Relaxed point defects in NbVO5 (P4/nmm)

Each is one defect in a periodic cell, named by the atoms that it adds and removes. Nearby atoms may have rearranged, and its site needn't be the most stable one. Unless it was free, the lattice is the bulk crystal's, which may come from another functional.

One interstitial Cu atom (CuNb8O40V8), relaxed in r2SCAN with the lattice free:
57
Lattice="-6.7984 -6.7866 0.0503 -6.7784 6.7664 0.0053 -6.7532 0.0175 -8.1818" pbc="T T T"
O -11.76 -0.234 -7.251
O -13.782 -5.126 -7.206
O -11.903 -3.06 -7.186
O -18.521 -0.228 -7.2
O -13.802 1.61 -7.235
O -16.628 1.815 -7.18
O -9.81 1.826 -7.208
O -11.905 3.734 -7.222
O -8.502 -1.701 -7.08
Nb -11.724 1.816 -7.053
O -15.296 -1.702 -7.027
Nb -11.806 -5.017 -6.885
Cu -13.443 0.309 -5.684
Nb -15.348 -1.767 -5.257
Nb -8.497 -1.694 -5.313
O -11.919 1.655 -5.243
O -11.841 -5.047 -5.112
O -8.368 3.098 -5.053
O -8.418 -3.664 -4.982
O -10.468 -1.775 -4.985
O -13.298 -1.554 -4.994
O -6.522 -1.598 -5.041
O -15.345 0.284 -4.953
O -8.57 0.28 -5.037
O -10.477 5.007 -5.045
V -5.121 -1.676 -4.081
V -8.481 1.681 -4.079
V -8.511 -5.046 -3.993
V -11.867 -1.694 -4.02
O -9.905 1.795 -3.151
O -12.002 -3.111 -3.082
O -11.789 -0.265 -3.081
O -5.023 -0.261 -3.13
O -13.847 1.624 -3.068
O -7.069 1.604 -3.125
O -11.964 3.671 -3.138
O -9.931 -4.987 -3.049
O -8.482 -1.686 -2.981
O -8.481 5.074 -3.012
Nb -5.1 1.707 -2.852
Nb -11.866 1.708 -2.802
Nb -8.489 -1.685 -1.214
Nb -8.484 5.082 -1.237
O -5.084 1.725 -1.062
O -3.675 -1.761 -0.969
O -11.839 1.729 -1.043
O -8.387 3.115 -0.951
O -8.402 -3.667 -0.924
O -10.472 -1.774 -0.934
O -6.525 -1.614 -0.916
O -8.59 0.279 -0.93
O -1.768 0.292 -0.949
O -6.508 5.19 -0.941
V -8.435 -5.073 0.031
V -5.082 -1.683 0.001
V -11.873 -1.647 0.028
V -8.484 1.704 0.006

One V vacancy (Nb12O60V11, net moment 1 μB), relaxed in r2SCAN:
83
Lattice="-6.7633 6.7633 -4.1004 6.7633 6.7633 -4.1004 0 -20.2899 0" pbc="T T T"
O -0.371 -5.241 -7.286
O 1.369 -3.025 -7.222
O -0.313 1.511 -7.242
O -0.263 8.368 -7.245
O -1.67 -1.648 -7.104
O -1.649 5.147 -7.053
O -1.779 -8.487 -7.043
Nb 1.632 1.68 -6.979
Nb 1.708 8.464 -7.013
Nb 1.864 -5.016 -6.912
Nb -1.773 -8.232 -5.294
Nb -1.683 -1.626 -5.34
Nb -1.659 5.064 -5.285
O 1.679 1.692 -5.219
O 1.744 8.472 -5.238
O 0.146 -8.582 -5.078
O 4.916 -6.478 -5.075
O -1.873 -6.383 -5.148
O 1.629 -5.034 -5.084
O -3.659 -1.807 -5.074
O -1.813 0.323 -5.062
O -1.512 3.141 -5.083
O 3.089 4.856 -5.104
O -3.609 -8.798 -4.957
O 3.056 -8.635 -4.983
O -1.511 -3.591 -5.026
O 3.112 -1.838 -5.026
O 0.291 -1.506 -5.027
O 4.917 0.286 -5.03
O -3.609 5.163 -5.046
O 0.29 5.332 -4.972
O 4.84 7.018 -5.029
O -1.745 7.196 -4.892
O -0.857 -12.195 -4.521
V 5.059 -11.83 -4.1
V -5.101 -8.476 -4.104
V 1.596 -8.532 -4.12
V 5.055 -5.08 -4.13
V -1.706 -4.978 -4.089
V -5.075 -1.68 -4.12
V 1.694 -1.683 -4.077
V -1.656 1.722 -4.102
V 5.075 1.705 -4.09
V -5.052 5.142 -4.087
V 1.739 5.06 -4.095
O -0.268 -12.472 -3.339
O 1.645 -7.092 -3.224
O -4.895 -7.038 -3.19
O 3.653 -4.972 -3.163
O -3.137 -4.885 -3.201
O -5.245 -3.105 -3.196
O -4.924 -0.276 -3.157
O -3.063 1.842 -3.172
O -5.109 3.666 -3.225
O 2.03 -13.851 -3.142
O -4.974 -13.831 -3.057
O 3.651 -11.61 -3.081
O 1.428 -9.925 -3.133
O -0.364 -5.186 -3.102
O 1.534 -3.078 -3.105
O 1.842 -0.263 -3.139
O -0.272 1.568 -3.139
O 3.689 1.857 -3.099
O 1.555 3.652 -3.141
O -1.739 -15.273 -2.994
O -3.215 -11.519 -3.008
O -1.688 -8.423 -3.023
O -1.674 -1.662 -3.003
Nb 1.765 -11.868 -2.911
Nb 1.676 -5.076 -2.949
Nb 1.723 1.698 -2.815
Nb -1.699 -15.234 -1.232
O 1.575 -11.893 -1.156
Nb -1.693 -8.448 -1.243
O 1.7 -5.12 -1.157
Nb -1.687 -1.668 -1.237
O 1.677 1.688 -1.059
O 0.279 -15.039 -1.003
O 0.276 -8.277 -0.96
O -1.537 -17.164 -0.95
O -1.514 -10.397 -0.924
O -1.561 -3.664 -0.947
O 0.263 -1.508 -0.907
